Relaxed structures: ZrPd2Si2

In ZrPd2Si2, one Si atom in 10 was replaced by Ge or As. All runs used one cell of 25 atoms, in which the atoms and the lattice relaxed.

ZrPd2Si2 (I4/mmm), relaxed in r2SCAN+rVV10:
{"group": "I4/mmm", "cell": {"a": 3.92, "c": 10.199}, "sites": [["Pd", "4d", 0, 0.5, 0.25], ["Si", "4e", 0, 0, 0.3886], ["Zr", "2a", 0, 0, 0]]}

Ge substituting for Si in ZrPd2Si2 (I4/mmm), 1 in 10, relaxed in r2SCAN:
{"group": "I4", "cell": {"a": 8.811, "c": 10.248}, "sites": [["Ge", "2a", 0, 0, 0.193], ["Pd", "4b", 0, 0.5, 0.0511], ["Pd", "8c", 0.0996, 0.799, 0.5522], ["Pd", "8c", 0.1008, 0.798, 0.0445], ["Si", "2a", 0, 0, 0.419], ["Si", "8c", 0.1008, 0.3013, 0.9108], ["Si", "8c", 0.1019, 0.301, 0.6883], ["Zr", "2a", 0, 0, 0.7983], ["Zr", "8c", 0.1003, 0.3027, 0.3012]]}

Ge substituting for Si in ZrPd2Si2 (I4/mmm), 1 in 10, relaxed in PBEsol:
{"group": "I4", "cell": {"a": 8.748, "c": 10.223}, "sites": [["Ge", "2a", 0, 0, 0.1928], ["Pd", "4b", 0, 0.5, 0.051], ["Pd", "8c", 0.0996, 0.799, 0.5522], ["Pd", "8c", 0.1007, 0.7982, 0.0447], ["Si", "2a", 0, 0, 0.4187], ["Si", "8c", 0.1008, 0.3014, 0.9107], ["Si", "8c", 0.1019, 0.301, 0.6883], ["Zr", "2a", 0, 0, 0.7985], ["Zr", "8c", 0.1003, 0.3023, 0.301]]}

Ge substituting for Si in ZrPd2Si2 (I4/mmm), 1 in 10, relaxed in r2SCAN+rVV10:
{"group": "I4", "cell": {"a": 8.781, "c": 10.235}, "sites": [["Ge", "2a", 0, 0, 0.193], ["Pd", "4b", 0, 0.5, 0.0511], ["Pd", "8c", 0.0996, 0.799, 0.5521], ["Pd", "8c", 0.1007, 0.7981, 0.0446], ["Si", "2a", 0, 0, 0.4187], ["Si", "8c", 0.1008, 0.3013, 0.9106], ["Si", "8c", 0.1019, 0.301, 0.6884], ["Zr", "2a", 0, 0, 0.7984], ["Zr", "8c", 0.1003, 0.3025, 0.3011]]}

Ge substituting for Si in ZrPd2Si2 (I4/mmm), 1 in 10, relaxed in HSE06:
{"group": "I4", "cell": {"a": 8.809, "c": 10.193}, "sites": [["Ge", "2a", 0, 0, 0.1923], ["Pd", "4b", 0, 0.5, 0.0511], ["Pd", "8c", 0.0996, 0.799, 0.5522], ["Pd", "8c", 0.1007, 0.7979, 0.0445], ["Si", "2a", 0, 0, 0.4197], ["Si", "8c", 0.1007, 0.3013, 0.9113], ["Si", "8c", 0.1018, 0.301, 0.6878], ["Zr", "2a", 0, 0, 0.7982], ["Zr", "8c", 0.1001, 0.3023, 0.3012]]}

As substituting for Si in ZrPd2Si2 (I4/mmm), 1 in 10, relaxed in r2SCAN:
{"group": "I4", "cell": {"a": 8.814, "c": 10.258}, "sites": [["As", "2a", 0, 0, 0.1979], ["Pd", "4b", 0, 0.5, 0.0506], ["Pd", "8c", 0.1002, 0.7981, 0.043], ["Pd", "8c", 0.1006, 0.7987, 0.5524], ["Si", "2a", 0, 0, 0.4238], ["Si", "8c", 0.101, 0.3014, 0.9101], ["Si", "8c", 0.101, 0.3014, 0.6878], ["Zr", "2a", 0, 0, 0.797], ["Zr", "8c", 0.1004, 0.3028, 0.3016]]}

As substituting for Si in ZrPd2Si2 (I4/mmm), 1 in 10, relaxed in PBEsol:
{"group": "I4", "cell": {"a": 8.749, "c": 10.232}, "sites": [["As", "2a", 0, 0, 0.197], ["Pd", "4b", 0, 0.5, 0.0502], ["Pd", "8c", 0.1001, 0.7984, 0.044], ["Pd", "8c", 0.1007, 0.7987, 0.5524], ["Si", "2a", 0, 0, 0.4231], ["Si", "8c", 0.1008, 0.3015, 0.6879], ["Si", "8c", 0.1009, 0.3013, 0.9101], ["Zr", "2a", 0, 0, 0.7975], ["Zr", "8c", 0.1001, 0.3014, 0.3011]]}

As substituting for Si in ZrPd2Si2 (I4/mmm), 1 in 10, relaxed in r2SCAN+rVV10:
{"group": "I4", "cell": {"a": 8.783, "c": 10.246}, "sites": [["As", "2a", 0, 0, 0.1977], ["Pd", "4b", 0, 0.5, 0.0505], ["Pd", "8c", 0.1002, 0.7982, 0.0434], ["Pd", "8c", 0.1006, 0.7987, 0.5524], ["Si", "2a", 0, 0, 0.4233], ["Si", "8c", 0.101, 0.3014, 0.688], ["Si", "8c", 0.101, 0.3014, 0.91], ["Zr", "2a", 0, 0, 0.7972], ["Zr", "8c", 0.1004, 0.3024, 0.3015]]}

As substituting for Si in ZrPd2Si2 (I4/mmm), 1 in 10, relaxed in HSE06:
{"group": "I4", "cell": {"a": 8.814, "c": 10.192}, "sites": [["As", "2a", 0, 0, 0.1972], ["Pd", "4b", 0, 0.5, 0.0501], ["Pd", "8c", 0.1001, 0.7983, 0.044], ["Pd", "8c", 0.1008, 0.7988, 0.5521], ["Si", "2a", 0, 0, 0.4241], ["Si", "8c", 0.1005, 0.3013, 0.6872], ["Si", "8c", 0.1009, 0.3011, 0.9106], ["Zr", "2a", 0, 0, 0.797], ["Zr", "8c", 0.1004, 0.302, 0.3014]]}
